Relaxed structures: R-3 In6WO12(0001) on P63/mmc MoTe2(0001)

1 cell of In6WO12(0001) on 7 of MoTe2(0001), with [11-20] along [5-4-10]; the film is strained by −1.2% and −1.2% in the plane and +1.3% along its normal. The learned potential PET-MAD placed the film on the substrate, for up to three pairs of terminations. DFT then relaxed up to 6 Å on each side of the interface, with the rest of the substrate held and the rest of the film rigid, and the same atoms of each slab alone.

The interface (42 In, 28 Mo, 84 O, 56 Te and 7 W atoms), relaxed in r2SCAN+rVV10:
217
Lattice="-1.7729 9.2123 0 -7.0916 -6.1415 0 0 0 61.44" pbc="T T F"
Te -7.097 -2.047 6.915
Te -3.551 -2.047 6.915
Te -5.324 1.024 6.915
Te -1.778 1.024 6.915
Te -7.097 4.094 6.915
Te -3.551 4.094 6.915
Te -1.778 7.165 6.915
Mo -7.099 -4.094 8.704
Mo -5.326 -1.023 8.704
Mo -1.78 -1.023 8.704
Mo -7.099 2.048 8.704
Mo -3.553 2.048 8.704
Mo -5.326 5.119 8.704
Mo -1.78 5.119 8.704
Te -7.098 -2.047 10.498
Te -3.552 -2.047 10.498
Te -5.325 1.023 10.498
Te -1.779 1.023 10.498
Te -7.098 4.094 10.498
Te -3.552 4.094 10.498
Te -1.779 7.165 10.498
Te -7.092 -4.094 13.976
Te -5.319 -1.024 13.976
Te -1.773 -1.024 13.976
Te -7.092 2.047 13.976
Te -3.546 2.047 13.976
Te -5.319 5.118 13.976
Te -1.773 5.118 13.976
Mo -7.092 -2.047 15.771
Mo -3.546 -2.047 15.771
Mo -5.319 1.024 15.771
Mo -1.773 1.024 15.771
Mo -7.092 4.094 15.771
Mo -3.546 4.094 15.771
Mo -1.773 7.165 15.771
Te -7.092 -4.094 17.567
Te -5.319 -1.024 17.567
Te -1.773 -1.024 17.567
Te -7.092 2.047 17.567
Te -3.546 2.047 17.567
Te -5.319 5.118 17.567
Te -1.773 5.118 17.567
Te -7.092 -2.047 21.096
Te -3.546 -2.047 21.096
Te -5.319 1.024 21.096
Te -1.773 1.024 21.096
Te -7.092 4.094 21.096
Te -3.546 4.094 21.096
Te -1.773 7.165 21.096
Mo -7.092 -4.094 22.891
Mo -5.319 -1.024 22.891
Mo -1.773 -1.024 22.891
Mo -7.092 2.047 22.891
Mo -3.546 2.047 22.891
Mo -5.319 5.118 22.891
Mo -1.773 5.118 22.891
Te -7.092 -2.047 24.686
Te -3.546 -2.047 24.686
Te -5.319 1.024 24.686
Te -1.773 1.024 24.686
Te -7.092 4.094 24.686
Te -3.546 4.094 24.686
Te -1.773 7.165 24.686
Te -7.084 -4.096 28.188
Te -5.299 -1.015 28.183
Te -1.768 -1.011 28.184
Te -3.537 2.045 28.184
Te -7.072 2.054 28.189
Te -5.313 5.131 28.188
Te -1.761 5.124 28.183
Mo -7.064 -2.045 29.972
Mo -3.533 -2.032 29.988
Mo -5.3 1.022 29.988
Mo -1.772 1.026 29.988
Mo -7.081 4.1 29.985
Mo -3.546 4.087 29.972
Mo -1.768 7.186 29.972
Te -1.762 5.125 31.698
Te -7.084 -4.09 31.761
Te -5.305 -1.017 31.789
Te -1.763 -1.015 31.789
Te -7.076 2.051 31.761
Te -3.536 2.051 31.789
Te -5.307 5.129 31.762
O -7.502 -0.09 34.402
O -1.631 3.502 34.402
O -3.229 5.834 34.403
O -5.465 -3.172 34.712
O -8.67 2.998 34.712
O -5.319 3.279 34.714
In -7.25 -4.113 35.194
In -6.963 1.922 35.195
In -5.242 5.296 35.194
W -1.757 5.129 35.276
In -5.443 -1.281 35.613
In -1.453 -0.999 35.613
In -3.693 2.315 35.613
O -3.317 -1.87 35.795
O -5.266 0.768 35.795
O -2.006 1.137 35.795
O -7.409 -1.78 36.483
O -3.14 4.267 36.484
O -1.811 6.76 36.483
O -6.791 -4.532 37.293
O -6.828 2.529 37.294
O -5.833 5.108 37.293
O -5.109 -1.132 37.81
O -1.75 -0.784 37.81
O -3.73 1.951 37.81
In -3.385 -2.173 38.166
In -5.494 0.978 38.166
In -1.71 1.229 38.165
W -7.075 4.106 38.386
In -6.896 -1.973 38.572
In -3.564 3.919 38.573
In -1.9 7.301 38.572
O -7.241 0.149 38.957
O -1.554 3.157 38.957
O -3.566 5.941 38.957
O -5.471 -3.52 39.433
O -8.364 3.167 39.433
O -5.617 3.459 39.433
O -3.416 -1.582 40.317
O -4.967 0.71 40.317
O -2.207 0.907 40.316
O -7.057 -1.814 40.819
O -3.345 3.98 40.819
O -1.958 7.081 40.818
In -7.009 0.205 41.193
In -1.623 2.927 41.193
In -3.731 6.115 41.193
W -3.53 0.012 41.384
In -5.437 -2.905 41.576
In -5.101 3.122 41.576
In -1.822 9.03 41.577
O -7.093 -4.305 41.95
O -5.485 5.257 41.95
O -6.873 2.154 41.95
O -4.854 -0.882 42.453
O -2.093 -0.689 42.452
O -3.641 1.606 42.453
O -7.526 -0.116 43.337
O -1.643 3.536 43.337
O -3.194 5.828 43.338
O -5.504 -3.155 43.839
O -8.664 2.956 43.84
O -5.284 3.304 43.839
In -7.277 -4.121 44.214
In -6.941 1.903 44.214
In -5.236 5.322 44.214
W -1.757 5.13 44.405
In -5.368 -1.206 44.597
In -1.555 -0.972 44.596
In -3.664 2.213 44.597
O -3.327 -1.941 44.971
O -5.32 0.813 44.971
O -1.94 1.163 44.97
O -7.411 -1.712 45.473
O -3.081 4.236 45.474
O -1.868 6.724 45.474
O -6.74 -4.408 46.359
O -6.962 2.513 46.358
O -5.753 5.002 46.358
O -5.118 -1.138 46.861
O -1.738 -0.79 46.86
O -3.731 1.963 46.86
In -3.396 -2.191 47.235
In -5.504 0.997 47.235
In -1.69 1.228 47.234
W -7.075 4.106 47.425
In -6.874 -1.996 47.617
In -3.595 3.912 47.618
In -1.891 7.331 47.618
O -7.258 0.139 47.991
O -1.554 3.177 47.992
O -3.547 5.931 47.991
O -5.414 -3.512 48.494
O -8.4 3.212 48.495
O -5.638 3.405 48.494
O -3.416 -1.582 49.379
O -4.967 0.71 49.379
O -2.207 0.907 49.379
O -7.054 -1.824 49.857
O -3.357 3.981 49.857
O -1.952 7.089 49.857
In -7.039 0.186 50.27
In -1.626 2.96 50.269
In -3.703 6.1 50.268
W -3.53 0.012 50.408
In -5.456 -2.911 50.639
In -5.099 3.141 50.639
In -1.809 9.017 50.64
O -7.087 -4.322 50.981
O -6.863 2.167 50.981
O -5.503 5.26 50.982
O -4.804 -0.957 51.499
O -2.053 -0.606 51.498
O -3.732 1.601 51.497
O -7.452 -0.148 52.388
O -1.708 3.486 52.386
O -3.204 5.909 52.386
O -5.557 -3.208 52.992
O -8.592 2.938 52.993
O -5.308 3.377 52.99
In -7.398 -4.142 53.164
In -6.863 1.811 53.164
In -5.194 5.438 53.165
In -5.404 -1.136 53.594
In -1.6 -1.036 53.593
In -3.587 2.21 53.591
W -1.758 5.131 53.689
O -3.424 -1.906 54.092
O -5.243 0.879 54.09
O -1.923 1.064 54.092
O -7.346 -1.628 54.511
O -3.048 4.138 54.509
O -1.978 6.742 54.512

The strained slab of R-3 In6WO12(0001) alone (42 In, 84 O and 7 W atoms), relaxed in r2SCAN+rVV10:
133
Lattice="-1.7729 9.2123 0 -7.0916 -6.1415 0 0 0 33.6" pbc="T T F"
O -7.546 -0.03 6.709
O -1.556 3.514 6.708
O -3.255 5.767 6.71
O -5.41 -3.19 7.125
O -8.677 3.057 7.126
O -5.363 3.246 7.128
W -1.755 5.13 7.528
In -7.233 -4.058 7.629
In -7.015 1.91 7.631
In -5.202 5.259 7.628
In -5.411 -1.316 8.042
In -1.435 -0.951 8.042
In -3.739 2.31 8.043
O -3.273 -1.881 8.21
O -5.297 0.74 8.212
O -2.015 1.183 8.211
O -7.4 -1.801 8.82
O -3.162 4.274 8.821
O -1.792 6.782 8.819
O -6.79 -4.52 9.718
O -6.834 2.526 9.719
O -5.823 5.106 9.718
O -5.103 -1.146 10.223
O -1.736 -0.77 10.223
O -3.744 1.958 10.224
In -3.368 -2.17 10.567
In -5.499 0.968 10.568
In -1.716 1.244 10.567
W -7.073 4.108 10.81
In -6.907 -1.981 10.941
In -3.565 3.938 10.942
In -1.883 7.297 10.941
O -7.244 0.133 11.345
O -1.566 3.172 11.346
O -3.546 5.949 11.345
O -5.479 -3.519 11.843
O -8.357 3.161 11.843
O -5.611 3.471 11.843
O -3.414 -1.58 12.712
O -4.965 0.712 12.713
O -2.205 0.909 12.712
O -7.055 -1.812 13.214
O -3.343 3.982 13.215
O -1.956 7.083 13.214
In -7.007 0.207 13.589
In -1.621 2.929 13.589
In -3.729 6.117 13.589
W -3.527 0.014 13.78
In -5.435 -2.903 13.972
In -5.099 3.124 13.971
In -1.82 9.032 13.972
O -7.091 -4.303 14.345
O -6.871 2.156 14.346
O -5.483 5.259 14.345
O -4.852 -0.88 14.849
O -2.09 -0.687 14.848
O -3.639 1.608 14.849
O -7.523 -0.114 15.733
O -1.641 3.538 15.733
O -3.192 5.83 15.733
O -5.501 -3.153 16.235
O -8.662 2.958 16.236
O -5.282 3.306 16.235
In -7.275 -4.119 16.61
In -6.939 1.905 16.61
In -5.234 5.325 16.609
W -1.755 5.132 16.8
In -5.366 -1.204 16.993
In -1.553 -0.97 16.992
In -3.662 2.215 16.993
O -3.325 -1.939 17.366
O -5.318 0.815 17.366
O -1.937 1.165 17.366
O -7.409 -1.71 17.869
O -3.079 4.238 17.87
O -1.866 6.726 17.869
O -6.738 -4.406 18.754
O -6.96 2.515 18.754
O -5.75 5.004 18.753
O -5.116 -1.136 19.256
O -1.736 -0.788 19.256
O -3.729 1.965 19.256
In -3.393 -2.189 19.631
In -5.502 0.999 19.63
In -1.688 1.23 19.63
W -7.073 4.109 19.821
In -6.872 -1.994 20.013
In -3.593 3.914 20.014
In -1.889 7.333 20.013
O -7.256 0.141 20.387
O -1.552 3.179 20.387
O -3.545 5.933 20.387
O -5.411 -3.509 20.89
O -8.398 3.215 20.891
O -5.636 3.408 20.89
O -3.414 -1.58 21.774
O -4.965 0.712 21.775
O -2.205 0.909 21.774
O -7.052 -1.822 22.253
O -3.355 3.983 22.253
O -1.95 7.091 22.253
In -7.037 0.188 22.665
In -1.623 2.962 22.665
In -3.701 6.102 22.663
W -3.528 0.014 22.804
In -5.454 -2.909 23.035
In -5.096 3.143 23.035
In -1.807 9.019 23.036
O -7.085 -4.32 23.377
O -6.861 2.169 23.377
O -5.501 5.262 23.377
O -4.801 -0.955 23.895
O -2.051 -0.604 23.894
O -3.73 1.603 23.893
O -7.45 -0.146 24.784
O -1.706 3.488 24.782
O -3.201 5.911 24.782
O -5.555 -3.206 25.388
O -8.589 2.94 25.389
O -5.306 3.379 25.386
In -7.396 -4.14 25.559
In -6.861 1.813 25.56
In -5.191 5.44 25.561
In -5.402 -1.134 25.99
In -1.598 -1.033 25.989
In -3.584 2.213 25.987
W -1.756 5.134 26.085
O -3.421 -1.904 26.488
O -5.241 0.881 26.486
O -1.921 1.066 26.488
O -7.344 -1.626 26.907
O -3.046 4.14 26.904
O -1.976 6.744 26.907
